Relaxed point defects in Mn6V7Fe2 (P2/m)

Each is one defect in a periodic cell, named by the atoms that it adds and removes. Nearby atoms may have rearranged, and its site needn't be the most stable one. Unless it was free, the lattice is the bulk crystal's, which may come from another functional.

One V vacancy (Fe8Mn24V27, net moment 32.1 μB), relaxed in r2SCAN:
59
Lattice="-0.0249 -9.4574 -0.0367 9.0196 -4.7048 -0.0396 -0.0645 -4.6942 9.0916" pbc="T T T"
Mn -0.006 -4.735 0.006
Mn 9.015 -4.736 -0.027
V 5.624 -11.746 0.285
V 5.674 -7.058 0.29
Fe 6.627 -9.428 0.541
Fe 6.647 -4.684 0.578
V 8.029 -11.78 0.861
V 8.073 -7.033 0.902
Mn 4.16 -9.468 1.159
V 4.225 -4.725 1.189
V 1.631 -10.634 1.627
V 1.629 -8.251 1.61
V 1.655 -5.886 1.667
V 1.62 -3.494 1.658
Mn 3.894 -7.062 2.195
Mn 8.393 -14.163 2.294
Mn 8.378 -9.411 2.333
Mn 6.085 -10.67 2.811
Mn 6.213 -13.024 2.855
Mn 6.116 -8.29 2.859
Mn 6.176 -5.941 2.854
Mn 8.662 -11.789 3.28
Mn 8.705 -7.046 3.321
V 3.528 -9.376 3.501
V 3.613 -4.719 3.615
Fe 2.191 -11.738 3.849
Fe 2.132 -7.027 3.924
V 1.11 -9.329 4.198
V 1.174 -4.585 4.235
Mn 4.468 -11.788 4.413
Mn 4.509 -7.055 4.567
V 7.813 -14.242 4.835
V 7.82 -9.498 4.84
Fe 6.841 -11.8 5.108
Fe 6.839 -7.096 5.162
V 5.436 -14.157 5.47
V 5.38 -9.411 5.451
Mn 0.291 -11.799 5.758
Mn 0.315 -7.069 5.752
Mn 2.803 -12.94 6.157
Mn 2.828 -10.578 6.178
Mn 2.845 -8.226 6.22
Mn 2.82 -5.856 6.212
Mn 0.587 -9.43 6.743
Mn 5.072 -11.769 6.828
Mn 0.592 -4.707 6.755
Mn 5.074 -7.042 6.925
V 7.32 -15.343 7.387
V 7.312 -12.959 7.381
V 7.322 -10.613 7.395
V 7.293 -8.238 7.413
V 4.736 -14.112 7.9
V 4.75 -9.399 7.945
V 0.893 -11.841 8.172
V 0.924 -7.115 8.159
Fe 2.31 -14.178 8.486
Fe 2.332 -9.459 8.538
V 3.313 -11.826 8.76
V 3.308 -7.068 8.793

One Mn vacancy (Fe8Mn23V28, net moment 31.9 μB), relaxed in r2SCAN:
59
Lattice="-0.0249 -9.4574 -0.0367 9.0196 -4.7048 -0.0396 -0.0645 -4.6942 9.0916" pbc="T T T"
Mn 8.983 -14.157 -0.068
V 5.622 -11.787 0.268
V 5.624 -7.039 0.291
Fe 6.626 -9.403 0.502
Fe 6.64 -4.673 0.561
V 8.05 -11.751 0.859
V 8.05 -7.022 0.901
V 4.194 -9.465 1.127
V 4.233 -4.727 1.155
V 1.627 -8.235 1.637
V 1.657 -5.876 1.611
V 1.641 -3.512 1.622
V 1.65 -10.626 1.656
Mn 3.868 -11.813 2.162
Mn 8.407 -9.425 2.177
Mn 3.87 -7.082 2.17
Mn 8.374 -14.156 2.318
Mn 6.132 -12.996 2.84
Mn 6.135 -10.632 2.806
Mn 6.143 -8.274 2.849
Mn 6.13 -5.912 2.851
Mn 8.658 -11.751 3.312
Mn 8.67 -7.1 3.341
V 3.559 -9.44 3.546
V 3.567 -4.71 3.543
Fe 2.115 -11.775 3.909
Fe 2.117 -7.047 3.92
V 1.115 -9.355 4.203
V 1.142 -4.618 4.162
Mn 4.458 -11.794 4.497
Mn 4.467 -7.076 4.509
V 7.783 -14.219 4.823
V 7.798 -9.542 4.779
Fe 6.802 -11.808 5.126
Fe 6.83 -7.09 5.145
V 5.332 -14.155 5.431
V 5.391 -9.421 5.471
Mn 0.308 -11.554 5.831
Mn 0.27 -7.299 5.864
Mn 2.793 -12.953 6.18
Mn 2.821 -10.576 6.186
Mn 2.817 -8.258 6.172
Mn 2.797 -5.874 6.185
Mn 0.54 -4.696 6.673
Mn 5.041 -11.774 6.835
Mn 5.06 -7.053 6.845
V 7.187 -15.352 7.372
V 7.157 -12.959 7.387
V 7.297 -10.614 7.41
V 7.266 -8.243 7.401
V 4.68 -14.133 7.876
V 4.74 -9.393 7.895
V 0.936 -11.926 8.187
V 0.937 -6.97 8.246
Fe 2.343 -9.428 8.435
Fe 2.288 -14.174 8.47
V 3.315 -11.804 8.745
Mn -0.034 -9.423 8.77
V 3.317 -7.075 8.756

One Fe vacancy (Fe7Mn24V28, net moment 32.4 μB), relaxed in r2SCAN:
59
Lattice="-0.0249 -9.4574 -0.0367 9.0196 -4.7048 -0.0396 -0.0645 -4.6942 9.0916" pbc="T T T"
Mn 0.007 -9.456 -0.03
Mn 0.019 -4.737 0.243
V 5.613 -11.811 0.277
V 5.616 -7.032 0.279
Mn 6.618 -9.396 0.609
Fe 6.655 -4.676 0.564
V 8.017 -11.878 0.788
V 8.023 -6.918 0.836
V 4.162 -9.477 1.162
V 4.259 -4.726 1.16
V 1.667 -10.619 1.639
V 1.637 -8.238 1.633
V 1.78 -5.898 1.651
V 1.751 -3.512 1.663
Mn 3.878 -11.808 2.195
Mn 3.904 -7.093 2.206
Mn 8.398 -14.153 2.35
Mn 6.153 -5.908 2.849
Mn 6.144 -12.989 2.851
Mn 6.102 -10.61 2.901
Mn 6.111 -8.284 2.861
Mn 8.667 -11.557 3.168
Mn 8.63 -7.295 3.197
V 3.54 -9.438 3.592
V 3.61 -4.704 3.6
Fe 2.113 -11.776 3.892
Fe 2.138 -7.048 3.909
V 1.14 -9.317 4.248
V 1.161 -4.638 4.211
Mn 4.476 -11.788 4.531
Mn 4.483 -7.058 4.544
V 7.83 -9.5 4.833
V 7.807 -14.245 4.852
Fe 6.831 -11.812 5.119
Fe 6.827 -7.084 5.122
V 5.384 -14.147 5.477
V 5.386 -9.415 5.498
Mn 0.274 -11.764 5.688
Mn 0.292 -7.101 5.714
Mn 2.816 -12.943 6.185
Mn 2.808 -10.582 6.182
Mn 2.815 -8.217 6.223
Mn 2.817 -5.856 6.195
Mn 0.576 -4.703 6.713
Mn 0.554 -9.431 6.83
Mn 5.08 -11.78 6.868
Mn 5.083 -7.036 6.88
V 7.316 -15.337 7.398
V 7.314 -12.966 7.39
V 7.325 -10.608 7.397
V 7.301 -8.23 7.377
V 4.716 -14.132 7.875
V 4.752 -9.391 7.907
V 0.912 -11.844 8.125
V 0.906 -7.099 8.166
Fe 2.304 -14.183 8.475
Fe 2.333 -9.452 8.518
V 3.312 -11.811 8.748
V 3.314 -7.068 8.769
